Relaxed structures from a DFT study of these cases:
- C on O's site with added F near the interface of amorphous SiO2 on amorphous InGaZnO4 (model 2)
- C on O's site near the interface of amorphous SiO2 on amorphous InGaZnO4 (model 2)

They can include metastable forms and reference structures, such as a clean host or a free molecule. Learned potentials proposed many of the starting structures, and made any amorphous part.

A periodic cell (CGa20In20O149Si35Zn20, charge +2), relaxed in r2SCAN:
245
Lattice="11 0 0 0 11 0 0 0 26.7144" pbc="T T T"
O 1.29 7.016 0.019
O 6.941 1.453 0.069
In 8.373 5.822 0.083
O 3.493 9.058 0.147
Zn 8.918 1.093 0.152
O 7.181 3.994 0.533
Zn 10.615 3.403 0.583
O 6.73 6.983 0.747
Zn 5.837 0.218 0.949
O 6.778 9.538 0.901
O 9.708 10.498 0.914
Ga 2.501 10.528 1.043
O 9.784 7.692 1.137
Zn 2.714 7.613 1.293
O 9.4 2.342 1.734
Zn 2.301 2.639 1.708
Zn 0.02 6.258 1.689
O 3.976 6.254 1.722
O 4.167 0.07 1.76
O 1.409 9.182 1.788
O 0.875 4.158 1.948
O 1.542 0.898 2.002
O 9.081 5.342 2.067
In 8.56 9.11 2.152
Zn 10.505 0.739 2.321
In 7.871 3.532 2.563
In 5.755 6.705 2.583
O 1.422 6.796 2.956
O 6.482 2.048 3.113
O 3.399 3.327 3.08
In 2.896 5.316 3.276
O 7.467 7.721 3.441
Ga 4.463 10.304 3.437
O 8.936 10.731 3.448
Ga 1.501 8.56 3.621
O 6.794 5.156 3.689
O 3.443 8.794 3.716
In 0.109 3.684 3.848
Ga 8.601 6.087 3.769
O 6.255 10.227 3.788
Zn 1.813 0.736 4.006
Ga 7.388 0.7 3.98
O 0.158 1.681 4.143
Zn 4.78 2.383 4.106
O 3.663 0.639 4.433
O 9.193 4.192 4.404
O 4.489 6.389 4.426
O 9.919 7.03 4.57
O 0.781 10.027 4.553
Zn 10.035 0.285 5.069
O 1.576 4.715 5.076
Zn 6.82 8.729 5.101
O 8.447 1.472 5.318
Ga 5.766 5.297 5.36
Ga 3.67 7.812 5.455
O 4.549 3.816 5.627
O 1.74 7.877 5.553
O 5.806 1.267 5.977
In 0.146 6.473 6.063
O 4.949 9.092 6.072
Ga 2.757 3.705 6.158
O 6.668 6.862 6.245
O 8.013 9.689 6.33
In 8.924 3.282 6.355
Ga 0.952 9.563 6.421
In 4.094 0.193 6.495
O 7.024 4.334 6.487
O 2.539 1.893 6.564
O 10.894 0.102 6.838
Zn 7.418 0.464 6.76
O 10.909 3.061 6.987
O 3.986 6.698 6.992
Zn 5.903 2.829 7.103
O 9.537 5.376 7.212
O 2.511 10.001 7.308
Ga 0.873 1.537 7.392
Ga 7.773 5.904 7.396
O 10.703 8.498 7.489
Zn 5.496 7.841 7.562
Ga 8.919 9.057 7.758
O 7.908 2.002 7.913
O 2.567 4.27 7.928
O 1.043 6.311 7.982
Zn 0.264 4.498 8.29
Ga 2.946 6.081 8.333
O 4.756 0.191 8.523
O 8.157 7.555 8.595
O 5.243 3.018 8.889
Zn 3.128 2.748 8.977
O 1.462 1.689 9.147
O 7.386 5.201 9.141
Ga 0.654 7.853 9.136
In 3.475 9.618 9.126
O 8.268 10.253 9.127
O 5.218 8.282 9.426
Ga 8.265 1.241 9.487
O 2.58 7.643 9.466
Ga 5.793 4.551 9.736
O 4.251 5.623 9.775
Ga 8.88 6.202 9.892
O 0.688 9.6 9.953
C 10.655 4.007 10.102
In 5.122 1.13 10.349
O 9.855 1.103 10.308
O 10.429 7.178 10.342
Zn 9.917 10.169 10.365
In 7.022 8.714 10.481
Ga 0.332 2.172 10.557
O 9.64 4.495 10.641
O 7.181 1.75 10.942
O 3.625 2.566 10.858
Ga 4.122 7.173 10.902
O 3.54 10.696 10.959
O 8.021 6.891 11.366
O 6.033 10.399 11.398
O 5.802 4.46 11.688
In 1.64 10.343 11.651
Ga 3.848 4.053 11.808
O 8.676 9.509 11.752
O 2.947 8.362 11.954
O 0.936 1.291 12.07
O 5.556 7.741 12.056
O 3.344 5.809 12.271
Zn 7.117 3.141 12.417
Zn 1.734 7.044 12.464
In 9.743 7.795 12.454
In 7.503 0.156 12.625
In 4.465 9.63 12.744
In 6.807 6.178 12.885
O 0.355 9.203 13.047
O 0.158 6.404 13.102
O 3.004 3.478 13.378
O 6.237 1.852 13.533
O 8.101 4.464 13.502
O 2.503 10.463 13.736
In 1.233 2.251 13.792
O 8.982 0.726 13.866
O 8.314 7.282 14.042
O 10.608 3.629 14.088
O 5.693 10.491 14.188
In 3.548 5.152 14.39
Si 1.158 9.804 14.35
O 5.461 6.033 14.522
Si 9.14 4.005 14.678
Zn 0.38 5.452 14.711
Si 5.665 1.007 14.799
O 0.218 10.974 15
Si 9.578 10.953 15.133
O 8.986 9.444 15.241
O 4.191 1.495 15.271
O 3.947 7.931 15.432
Si 8.155 8.084 15.44
O 2.062 6.141 15.49
O 1.398 8.674 15.483
O 1.79 2.708 15.643
O 8.347 3.011 15.633
Si 5.356 7.159 15.723
O 6.548 8.215 15.708
O 9.695 5.201 15.78
O 6.628 1.116 16.109
Si 2.466 7.638 16.078
Si 3.274 2.467 16.164
O 4.064 3.98 16.202
O 9.221 0.697 16.52
Si 8.02 1.767 16.612
O 8.682 7.321 16.76
O 5.215 6.241 17.046
Si 9.301 5.919 17.24
Si 4.752 4.753 17.508
O 3.146 1.974 17.67
O 2.591 7.728 17.655
O 5.971 3.86 17.984
O 8.293 4.974 18.035
O 7.991 2.314 18.126
O 10.569 6.241 18.177
O 0.743 0.843 18.401
Si 7.443 3.737 18.648
O 3.644 4.878 18.643
Si 2.004 1.831 18.801
O 9.874 9.823 19.237
O 1.389 3.256 19.252
Si 2.616 8.008 19.258
Si 10.849 0.107 19.559
O 3.04 9.527 19.558
Si 10.879 6.617 19.752
O 1.16 7.589 19.79
O 2.88 1.167 19.987
O 3.682 7.079 20.013
O 7.41 3.792 20.246
Si 3.813 5.484 20.153
O 9.907 1.195 20.326
O 9.696 7.489 20.439
O 0.136 5.21 20.522
Si 9.276 9.052 20.586
O 0.956 10.575 20.628
Si 2.554 10.701 20.576
Si 1.262 4.042 20.669
O 5.289 5.229 20.677
O 7.68 9.102 20.923
O 2.664 4.782 21.033
Si 6.465 4.42 21.412
O 7.728 0.594 21.838
Si 9.351 0.655 21.762
O 0.972 2.918 21.789
O 9.798 10.048 21.809
O 3.167 10.634 22.035
O 5.768 3.229 22.242
Si 7.207 10.065 22.178
O 7.286 5.452 22.303
O 5.615 9.904 22.283
O 9.986 1.584 22.915
Si 4.398 10.629 23.053
Si 0.422 2.298 23.17
O 8.736 7.447 23.325
O 9.588 5.038 23.438
O 4.938 1.074 23.522
Si 8.219 5.919 23.534
Si 5.277 2.638 23.642
O 7.828 9.802 23.663
O 1.332 1.224 23.996
O 3.888 3.327 24.183
O 0.429 3.491 24.247
Si 8.836 8.714 24.332
O 0.912 6.015 24.352
O 3.841 9.867 24.352
Si 10.742 4.906 24.531
O 6.433 2.948 24.745
O 10.306 9.161 24.758
O 7.522 5.712 24.945
O 3.166 7.319 24.885
Si 3.968 8.643 25.378
Si 2.041 6.311 25.468
O 5.549 8.324 25.453
Si 1.15 1.236 25.619
Si 3.42 3.464 25.718
O 8.131 8.293 25.758
O 2.734 4.902 25.959
O 10.21 4.903 26.09
O 10.718 1.768 26.162
O 2.318 2.323 26.248
O 1.491 10.76 26.191
Si 6.334 2.939 26.366
Si 6.72 8.318 26.529
O 4.713 3.121 26.676
In 10.986 9.042 26.692

A periodic cell (CGa20In20O149Si35Zn20, charge +3, net moment 1 μB), relaxed in r2SCAN:
245
Lattice="11 0 0 0 11 0 0 0 26.7144" pbc="T T T"
O 4.794 3.115 0.012
In 8.459 5.828 0.048
O 7.054 1.421 0.092
O 3.533 9.047 0.088
O 7.319 3.929 0.539
Zn 10.775 3.517 0.646
O 6.71 6.907 0.689
O 9.687 10.473 0.735
O 6.803 9.479 0.822
Zn 5.879 0.152 0.863
Ga 2.564 10.49 1.055
Zn 2.738 7.557 1.217
O 9.794 7.747 1.163
O 4.219 0.093 1.734
Zn 2.43 2.541 1.718
O 4.018 6.219 1.68
O 1.446 9.186 1.776
O 1.121 4.093 2.024
Zn 10.579 0.613 2.079
O 9.816 2.474 2.083
O 9.136 5.355 2.051
In 8.539 9.163 2.092
O 1.551 0.868 2.153
Zn 10.821 6.547 2.245
In 8.012 3.516 2.552
In 5.782 6.667 2.559
O 1.569 6.849 2.922
O 3.56 3.278 3.026
In 2.885 5.224 3.147
O 6.677 2.051 3.18
O 9.137 10.786 3.333
O 7.539 7.694 3.381
Ga 4.63 10.313 3.413
Ga 1.704 8.61 3.586
O 3.623 8.789 3.622
O 6.456 10.265 3.637
In 0.1 3.446 3.72
O 6.87 5.131 3.666
Ga 8.609 6.058 3.788
Ga 7.582 0.699 4.043
Zn 4.941 2.402 3.983
Zn 1.971 0.775 4.106
O 10.163 6.882 4.313
O 3.891 0.661 4.437
O 9.268 4.177 4.393
O 4.543 6.307 4.416
O 0.977 10.038 4.559
O 0.485 1.782 4.854
Zn 10.155 0.118 5.032
O 1.701 4.676 5.032
Zn 6.965 8.766 5.003
Ga 5.881 5.272 5.331
O 8.636 1.422 5.377
Ga 3.829 7.78 5.403
O 1.916 7.856 5.493
O 4.777 3.703 5.568
In 0.421 6.349 5.887
O 5.105 9.13 5.871
O 8.365 9.679 6.01
Ga 2.952 3.709 6.067
O 6.805 6.876 6.112
O 6.098 1.109 6.314
In 9.06 3.308 6.321
Ga 1.145 9.53 6.418
In 4.272 0.186 6.493
O 2.675 1.907 6.497
O 7.136 4.37 6.546
O 10.986 10.992 6.849
Zn 7.812 0.435 7.022
Ga 0.841 1.645 6.955
O 9.649 5.501 6.984
O 4.174 6.794 7.045
Zn 6.011 2.846 7.106
O 10.953 3.24 7.27
Ga 7.901 5.989 7.326
O 2.737 9.916 7.258
Zn 5.698 7.968 7.412
O 10.929 8.376 7.407
Ga 9.164 9.003 7.483
O 3.173 4.17 7.841
O 1.339 6.205 7.927
O 8.375 2.083 7.977
Ga 3.164 5.976 8.298
Zn 10.969 4.843 8.387
O 8.241 7.653 8.396
O 4.373 0.739 8.642
Zn 3.108 2.393 8.681
O 8.412 10.272 8.69
O 1.408 1.478 8.819
O 5.43 8.892 9.015
O 6.088 3.119 9.138
Ga 0.685 7.713 9.112
O 7.428 5.441 9.16
In 3.529 9.793 9.171
Ga 7.932 2.724 9.576
O 2.607 7.791 9.608
O 10.504 6.386 9.737
Ga 5.844 4.813 9.849
O 4.203 5.679 9.926
Ga 8.722 6.582 9.939
Zn 9.877 10.573 9.895
Ga 0.176 1.732 10.068
In 7.102 9.222 10.128
O 0.343 9.32 10.139
O 10.635 3.562 10.416
In 5.183 1.37 10.469
O 3.745 2.846 10.504
C 9.366 3.786 10.499
O 3.341 10.736 11.062
O 7.289 2.018 11.221
Ga 3.448 7.268 11.219
O 8.958 4.687 11.29
O 7.853 7.466 11.298
O 8.715 10.037 11.429
O 5.988 10.617 11.371
Ga 3.701 4.319 11.545
In 1.389 10.273 11.742
O 0.704 1.289 11.75
O 5.82 4.733 11.796
O 5.109 7.904 11.831
O 2.854 5.851 12.245
O 2.583 8.557 12.434
In 7.509 0.377 12.614
In 4.393 9.739 12.645
Zn 6.987 3.413 12.771
In 6.411 6.582 12.768
O 10.584 6.822 12.829
In 9.304 8.486 12.776
Zn 9.942 5.104 12.99
O 3.181 3.455 13.076
Zn 1.281 7.419 13.339
O 0.18 9.403 13.36
In 1.398 2.325 13.47
O 6.235 1.832 13.595
O 10.491 3.289 13.766
O 1.806 0.295 13.934
O 8.239 4.32 13.966
O 8.015 7.219 13.993
O 8.423 10.244 14.073
O 5.331 10.544 14.232
In 3.157 5.096 14.383
O 5.111 6.236 14.458
Si 0.812 10.248 14.64
Si 5.396 1.059 14.783
Si 9.332 3.524 14.924
O 3.929 1.667 15.056
O 2.018 6.71 15.075
O 1.887 3.39 15.251
O 10.589 10.909 15.449
Si 9.125 10.218 15.545
O 8.626 2.227 15.579
Si 8.064 7.519 15.614
O 1.564 9.224 15.616
O 4.004 8.307 15.672
Si 5.194 7.228 15.789
O 9.234 8.62 15.834
O 6.566 8.048 15.916
Si 3.121 2.68 16.009
Si 2.459 7.971 16.049
O 10.002 4.451 16.086
O 6.204 1.281 16.163
O 4.116 4.002 16.214
O 8.356 6.301 16.598
Si 7.724 1.407 16.683
O 8.325 10.916 16.733
O 4.959 6.282 17.071
O 2.65 1.941 17.313
Si 9.466 5.367 17.329
Si 4.881 4.729 17.483
O 2.342 7.696 17.609
O 6.332 4.097 17.656
O 7.781 2.034 18.153
O 10.543 6.242 18.154
O 0.497 0.801 18.364
O 8.777 4.442 18.44
Si 1.792 1.769 18.656
Si 7.476 3.535 18.669
O 3.975 4.503 18.776
O 1.279 3.192 19.214
Si 2.525 7.901 19.211
O 9.801 9.75 19.288
Si 10.746 0.048 19.598
O 3.011 9.389 19.59
O 2.835 1.054 19.662
Si 10.821 6.548 19.752
O 3.629 6.891 19.778
O 1.111 7.507 19.861
O 7.057 3.586 20.197
Si 3.827 5.35 20.168
O 9.828 1.126 20.405
O 0.062 5.13 20.515
O 9.635 7.407 20.457
Si 2.542 10.675 20.461
Si 1.188 3.967 20.639
Si 9.229 8.965 20.634
O 0.942 10.577 20.597
O 2.598 4.694 20.969
O 5.194 5.296 20.981
O 7.639 9.042 20.98
Si 6.367 4.314 21.464
Si 9.334 0.564 21.85
O 0.94 2.829 21.771
O 9.787 9.957 21.856
O 3.207 10.812 21.904
O 7.714 0.524 21.961
Si 7.165 9.995 22.234
O 5.694 3.109 22.292
O 7.395 5.218 22.276
O 5.573 9.871 22.305
O 10.012 1.479 22.997
Si 4.337 10.614 23.019
Si 0.447 2.226 23.179
O 8.72 7.335 23.287
O 9.683 4.972 23.416
Si 8.272 5.78 23.502
O 4.899 0.988 23.663
Si 5.26 2.552 23.71
O 7.792 9.682 23.711
O 1.366 1.174 24.039
O 3.701 9.757 24.224
O 3.906 3.296 24.257
O 0.492 3.418 24.26
O 1.006 5.939 24.306
Si 8.84 8.59 24.302
Si 10.823 4.851 24.517
O 10.304 9.068 24.719
O 6.462 2.866 24.768
O 7.59 5.566 24.924
O 3.295 7.215 24.854
Si 3.987 8.61 25.308
Si 2.103 6.291 25.433
O 5.589 8.381 25.37
Si 1.189 1.25 25.655
O 8.167 8.126 25.743
Si 3.473 3.465 25.791
O 2.753 4.886 26.028
O 10.281 4.877 26.07
O 10.757 1.803 26.236
O 2.374 2.301 26.314
O 1.495 10.785 26.267
Si 6.412 2.912 26.384
Si 6.73 8.238 26.47
Zn 8.973 0.997 26.56
O 1.347 7.114 26.61
In 0.052 8.947 26.625

A periodic cell (CGa20In20O149Si35Zn20, charge +1, net moment 1 μB), relaxed in r2SCAN:
245
Lattice="11 0 0 0 11 0 0 0 26.7144" pbc="T T T"
O 7.024 1.496 0.103
In 8.481 5.882 0.088
O 3.537 9.027 0.079
Zn 9.035 1.132 0.162
O 7.246 4.02 0.533
Zn 10.744 3.49 0.57
O 6.716 6.964 0.693
O 6.805 9.532 0.83
Zn 5.91 0.232 0.919
O 9.772 10.49 0.865
Ga 2.567 10.481 1.037
O 9.768 7.709 1.131
Zn 2.713 7.542 1.195
O 4 6.207 1.642
O 4.245 0.029 1.729
Zn 2.374 2.51 1.69
O 9.568 2.367 1.754
O 1.466 9.143 1.761
O 1.048 4.045 1.974
O 1.63 0.804 2.096
O 9.129 5.318 2.06
In 8.536 9.149 2.094
Zn 10.607 0.669 2.335
Zn 10.779 6.527 2.262
In 7.935 3.46 2.506
In 5.761 6.647 2.539
O 1.537 6.805 2.912
O 3.528 3.262 2.973
In 2.879 5.203 3.115
O 6.614 1.964 3.152
O 7.528 7.64 3.375
Ga 4.594 10.236 3.395
O 9.023 10.72 3.386
O 6.805 5.067 3.617
Ga 1.686 8.569 3.581
O 3.597 8.71 3.63
In 0.09 3.546 3.744
O 6.398 10.169 3.69
Ga 8.554 5.992 3.783
Zn 4.873 2.329 3.938
Ga 7.481 0.631 4.094
Zn 1.934 0.767 4.161
O 0.183 1.584 4.224
O 9.178 4.071 4.337
O 10.134 6.771 4.328
O 3.872 0.592 4.415
O 4.478 6.222 4.386
O 0.953 9.967 4.574
O 1.634 4.598 4.998
Zn 6.951 8.691 5.029
Zn 10.065 0.037 5.058
Ga 5.802 5.163 5.29
O 8.554 1.333 5.412
Ga 3.793 7.691 5.41
O 4.689 3.587 5.544
O 1.88 7.78 5.513
In 0.386 6.287 5.933
O 5.056 9.031 5.9
Ga 2.855 3.55 6.018
O 6.746 6.772 6.04
O 8.363 9.597 6.05
O 2.396 1.754 6.22
O 6.059 0.998 6.282
In 9.004 3.199 6.287
Ga 1.105 9.451 6.427
In 4.229 0.093 6.469
O 7.072 4.264 6.47
O 10.943 10.939 6.824
O 9.621 5.359 6.946
O 4.147 6.659 7.023
Zn 7.75 0.319 7.07
Zn 5.994 2.729 7.109
Ga 0.804 1.508 7.2
O 10.928 3.119 7.161
Ga 7.863 5.875 7.231
O 2.675 9.894 7.266
Zn 5.67 7.85 7.418
O 10.925 8.348 7.524
Ga 9.133 8.941 7.557
O 3.086 3.999 7.791
O 8.262 2.017 7.946
O 1.314 6.093 7.957
Ga 3.132 5.811 8.257
O 8.191 7.509 8.269
Zn 10.95 4.691 8.378
O 4.297 0.755 8.598
Zn 3.042 2.378 8.843
O 8.305 10.134 8.766
O 1.388 1.451 8.952
O 5.371 8.842 8.978
O 6.056 3.05 9.121
O 7.42 5.293 9.075
Ga 0.617 7.62 9.237
In 3.498 9.774 9.171
Ga 7.934 2.64 9.582
O 10.446 6.229 9.703
O 2.501 7.828 9.678
Ga 5.821 4.763 9.815
Ga 8.669 6.479 9.8
O 4.181 5.654 9.861
Zn 9.657 10.66 10.063
Ga 0.03 1.527 10.189
In 6.95 9.14 10.232
In 5.2 1.385 10.416
O 10.649 3.482 10.36
C 9.381 3.688 10.473
O 10.977 8.997 10.508
O 3.759 2.845 10.579
O 3.246 10.684 11.038
O 7.258 2.005 11.237
Ga 3.462 7.285 11.222
O 7.875 7.351 11.187
O 8.96 4.545 11.305
O 5.883 10.651 11.359
Ga 3.794 4.306 11.626
O 8.515 9.945 11.552
In 1.319 10.218 11.739
O 0.838 1.293 11.83
O 5.837 4.744 11.763
O 5.152 7.963 11.788
O 2.957 5.849 12.281
In 9.557 8.337 12.406
O 2.612 8.532 12.49
In 7.388 0.368 12.677
In 6.482 6.624 12.728
In 4.327 9.801 12.676
Zn 7.079 3.458 12.75
O 10.763 6.691 12.772
Zn 10.088 4.987 12.883
O 3.29 3.443 13.164
Zn 1.362 7.388 13.425
O 0.21 9.358 13.445
In 1.506 2.257 13.523
O 6.262 1.976 13.676
O 10.58 3.271 13.812
O 1.985 0.183 13.947
O 8.14 7.411 13.855
O 8.336 4.379 13.951
O 5.453 10.631 14.165
O 8.492 10.781 14.229
In 3.246 5.106 14.403
O 5.198 6.278 14.434
Si 0.921 10.218 14.674
Si 5.507 1.114 14.834
Si 9.418 3.607 14.936
O 4.025 1.64 15.19
O 2.106 6.685 15.16
O 1.94 3.333 15.303
O 10.789 0.016 15.484
Si 8.176 7.705 15.47
Si 9.264 10.445 15.567
O 8.685 2.404 15.71
Si 5.304 7.289 15.737
O 4.078 8.341 15.662
O 1.604 9.184 15.703
O 6.649 8.153 15.796
O 9.293 8.826 15.76
Si 3.2 2.699 16.065
O 10.108 4.582 16.057
Si 2.557 7.966 16.096
O 6.344 1.238 16.213
O 4.173 4.057 16.223
O 8.473 6.478 16.459
Si 7.842 1.488 16.762
O 8.598 0.077 16.892
O 5.124 6.352 17.04
Si 9.504 5.51 17.247
O 2.782 2.025 17.425
Si 4.867 4.835 17.502
O 2.517 7.687 17.665
O 6.222 4.107 17.877
O 10.567 6.343 18.141
O 7.816 2.135 18.23
O 8.723 4.611 18.323
O 0.564 0.865 18.381
Si 1.838 1.851 18.701
Si 7.52 3.635 18.721
O 3.803 4.761 18.69
O 1.29 3.275 19.219
Si 2.577 7.986 19.256
O 9.845 9.797 19.284
Si 10.775 0.106 19.587
O 3.025 9.501 19.575
Si 10.848 6.633 19.732
O 2.842 1.161 19.765
O 1.128 7.608 19.838
O 3.648 7.031 19.974
Si 3.818 5.448 20.169
O 7.295 3.689 20.298
O 9.842 1.179 20.378
O 0.101 5.221 20.504
O 9.66 7.469 20.461
Si 2.548 10.749 20.497
Si 1.21 4.042 20.646
Si 9.253 9.027 20.625
O 0.95 10.636 20.615
O 5.252 5.263 20.825
O 2.629 4.75 20.997
O 7.658 9.099 20.958
Si 6.422 4.376 21.468
Si 9.341 0.628 21.827
O 0.944 2.893 21.756
O 9.794 10.021 21.848
O 7.721 0.581 21.927
O 3.207 10.824 21.941
Si 7.183 10.05 22.214
O 5.721 3.168 22.27
O 7.303 5.367 22.344
O 5.59 9.92 22.281
O 10.017 1.545 22.966
Si 4.366 10.654 23.029
Si 0.456 2.277 23.165
O 8.749 7.407 23.308
O 9.64 5.011 23.399
Si 8.261 5.869 23.536
O 4.931 1.042 23.634
Si 5.276 2.611 23.69
O 7.802 9.745 23.689
O 1.389 1.219 23.991
O 3.908 3.341 24.213
O 0.493 3.482 24.224
O 3.75 9.803 24.242
O 0.974 5.997 24.256
Si 8.852 8.673 24.317
Si 10.801 4.899 24.489
O 10.316 9.14 24.731
O 6.463 2.938 24.753
O 3.283 7.25 24.799
O 7.603 5.663 24.964
Si 3.996 8.622 25.301
Si 2.081 6.333 25.383
O 5.597 8.384 25.361
Si 1.215 1.242 25.617
Si 3.454 3.498 25.749
O 8.167 8.226 25.748
O 2.721 4.917 25.962
O 10.275 4.915 26.042
O 10.8 1.808 26.161
O 1.542 10.772 26.204
O 2.391 2.312 26.26
Si 6.39 2.97 26.374
Si 6.731 8.296 26.476
O 1.334 7.146 26.564
O 4.769 3.171 26.689
In 0.042 9.001 26.653

A periodic cell (CGa20In20O149Si35Zn20, charge +4), relaxed in r2SCAN:
245
Lattice="11 0 0 0 11 0 0 0 26.7144" pbc="T T T"
O 4.747 3.085 0.001
In 8.408 5.825 0.047
O 3.507 9.097 0.037
O 6.993 1.393 0.074
O 7.268 3.909 0.533
Zn 10.67 3.495 0.64
O 6.661 6.913 0.681
O 9.628 10.447 0.717
O 6.74 9.473 0.836
Zn 5.808 0.14 0.872
Ga 2.524 10.507 1.037
Zn 2.732 7.591 1.178
O 9.766 7.721 1.165
Zn 2.282 2.57 1.659
O 3.966 6.244 1.702
O 4.157 0.105 1.78
O 1.442 9.174 1.754
Zn 10.499 0.623 2.018
O 0.994 4.131 2.039
O 1.462 0.876 2.144
O 9.745 2.471 2.11
O 9.055 5.35 2.068
In 8.496 9.136 2.066
Zn 10.78 6.476 2.216
In 7.933 3.517 2.542
In 5.734 6.684 2.555
O 1.496 6.835 2.936
O 3.43 3.273 2.964
In 2.806 5.227 3.133
O 6.613 2.037 3.176
O 9.059 10.786 3.317
O 7.48 7.696 3.38
Ga 4.538 10.325 3.465
Ga 1.669 8.586 3.558
O 3.579 8.771 3.64
In 0.007 3.42 3.736
O 6.79 5.137 3.672
O 6.361 10.279 3.688
Zn 4.832 2.381 3.839
Ga 8.542 6.053 3.803
Ga 7.524 0.686 4.029
Zn 1.844 0.757 4.083
O 10.098 6.853 4.345
O 9.171 4.155 4.417
O 3.764 0.679 4.501
O 4.431 6.272 4.463
O 0.93 9.999 4.527
O 0.382 1.763 4.9
Zn 10.065 0.083 4.988
O 1.619 4.642 5.05
Zn 6.885 8.752 5.002
Ga 5.779 5.247 5.316
O 8.505 1.405 5.439
O 4.699 3.596 5.441
Ga 3.775 7.768 5.439
O 1.867 7.829 5.51
In 0.358 6.329 5.901
O 5.013 9.154 5.877
Ga 2.897 3.679 6.024
O 8.288 9.633 6.007
O 6.704 6.889 6.124
In 8.944 3.341 6.353
Ga 1.085 9.466 6.377
In 4.143 0.125 6.531
O 5.972 0.985 6.543
O 6.965 4.381 6.574
O 2.439 1.948 6.725
O 10.868 10.878 6.768
Zn 5.989 2.79 6.979
O 9.492 5.484 7.018
Zn 7.775 0.404 7.073
Ga 0.586 1.575 7.054
O 4.128 6.944 7.155
O 10.821 3.235 7.349
O 2.617 9.916 7.323
Ga 7.738 5.995 7.377
O 10.897 8.287 7.39
Ga 9.141 8.945 7.439
Zn 5.674 8.081 7.458
O 3.481 4.234 7.704
O 1.339 6.121 7.945
O 8.03 2.223 8.002
Ga 3.184 5.964 8.326
Zn 10.848 4.874 8.402
O 8.143 7.672 8.431
Zn 3.145 2.506 8.528
O 8.575 10.316 8.633
O 4.075 0.827 8.747
O 0.378 1.092 8.985
O 5.47 9.164 9.004
Ga 0.712 7.657 9.101
O 7.236 5.443 9.2
In 3.416 9.699 9.223
O 2.712 7.628 9.626
Zn 10.236 10.632 9.63
Ga 7.96 2.762 9.698
O 10.437 6.422 9.685
O 5.952 2.93 9.777
O 2.128 3.311 9.992
Ga 8.635 6.539 9.979
O 0.701 9.338 10.024
O 4.097 5.43 10.086
In 7.284 9.306 10.052
Ga 5.838 4.753 10.2
Ga 0.682 2.226 10.31
In 5.102 1.132 10.51
C 9.356 3.964 10.556
O 10.579 3.68 10.781
Ga 2.952 4.365 11.227
O 3.498 10.769 11.153
O 8.886 4.923 11.271
Ga 3.458 7.254 11.319
O 7.89 7.6 11.292
O 9.054 10.083 11.292
O 8.046 2.13 11.443
O 6.233 10.642 11.399
O 0.767 1.252 11.823
O 5.143 7.839 11.841
In 1.463 10.271 11.819
O 6.129 4.801 12.012
O 2.616 5.891 12.273
In 7.866 0.418 12.54
O 2.682 8.595 12.461
O 3.24 3.35 12.689
O 10.687 6.831 12.726
In 9.43 8.501 12.708
In 4.552 9.68 12.713
In 6.565 6.639 12.82
Zn 7.207 3.394 12.865
Zn 9.985 5.142 13.011
O 6.332 1.756 13.446
Zn 1.34 7.388 13.407
O 0.302 9.364 13.41
In 1.512 2.273 13.525
O 10.677 3.3 13.826
O 1.909 0.259 13.998
O 8.201 7.196 13.986
O 8.553 10.174 14.022
O 8.435 4.335 14.056
In 3.373 5.083 14.198
O 5.392 10.52 14.305
O 5.188 6.269 14.447
Si 5.519 1.073 14.705
Si 0.916 10.207 14.707
O 4.053 1.725 14.955
Si 9.528 3.517 14.984
O 2.196 6.684 15.046
O 2.177 3.536 15.082
Si 9.209 10.18 15.53
O 10.671 10.881 15.468
O 8.799 2.199 15.574
Si 8.2 7.482 15.612
O 4.119 8.314 15.725
O 1.653 9.175 15.679
Si 5.306 7.232 15.806
O 6.696 8.027 15.855
O 9.345 8.598 15.861
Si 3.305 2.747 15.953
O 6.324 1.394 16.069
Si 2.577 7.92 16.072
O 4.358 3.989 16.18
O 10.177 4.409 16.179
Si 7.831 1.417 16.646
O 8.472 6.249 16.583
O 8.345 10.892 16.661
O 5.148 6.281 17.085
O 2.611 2.038 17.174
Si 9.572 5.345 17.375
Si 4.986 4.737 17.504
O 2.459 7.602 17.624
O 6.384 4.077 17.848
O 7.891 2.015 18.125
O 10.616 6.26 18.19
O 0.523 0.836 18.295
O 8.866 4.428 18.48
Si 1.827 1.8 18.566
Si 7.598 3.482 18.742
O 3.902 4.566 18.663
O 1.324 3.192 19.206
Si 2.614 7.889 19.221
O 9.855 9.767 19.26
Si 10.794 0.078 19.545
O 2.911 1.048 19.501
O 3.088 9.395 19.541
Si 10.905 6.572 19.781
O 3.703 6.898 19.85
O 1.189 7.538 19.871
Si 3.882 5.327 20.113
O 7.268 3.45 20.299
O 9.873 1.152 20.357
Si 2.613 10.707 20.367
O 0.159 5.153 20.54
O 9.719 7.434 20.481
O 1.013 10.624 20.522
Si 1.262 3.965 20.635
Si 9.292 8.99 20.615
O 5.323 5.178 20.766
O 2.696 4.651 20.96
O 7.698 9.048 20.957
Si 6.431 4.239 21.44
Si 9.358 0.593 21.796
O 0.993 2.841 21.776
O 9.841 9.998 21.826
O 3.273 10.886 21.812
O 7.738 0.534 21.904
Si 7.197 10.006 22.193
O 5.659 3.099 22.274
O 7.349 5.21 22.303
O 5.605 9.873 22.265
O 10.002 1.523 22.952
Si 4.357 10.616 22.958
Si 0.444 2.243 23.16
O 8.682 7.334 23.298
O 9.642 4.967 23.433
Si 8.234 5.781 23.513
O 4.911 0.966 23.663
Si 5.235 2.538 23.693
O 7.812 9.713 23.683
O 1.328 1.169 24.033
O 3.677 9.734 24.128
O 3.866 3.26 24.243
O 0.465 3.416 24.269
O 0.968 5.937 24.315
Si 8.816 8.596 24.298
Si 10.789 4.846 24.523
O 10.286 9.053 24.72
O 6.43 2.874 24.756
O 7.544 5.58 24.935
O 3.262 7.22 24.852
O 5.557 8.399 25.346
Si 3.954 8.63 25.256
Si 2.079 6.285 25.427
Si 1.125 1.25 25.64
O 8.129 8.161 25.747
Si 3.434 3.45 25.773
O 2.739 4.882 26.018
O 10.24 4.876 26.08
O 10.684 1.782 26.234
O 2.305 2.31 26.308
O 1.438 10.791 26.268
Si 6.365 2.893 26.369
Zn 8.895 0.932 26.481
Si 6.683 8.247 26.457
O 1.328 7.1 26.617
In 0.025 8.921 26.618
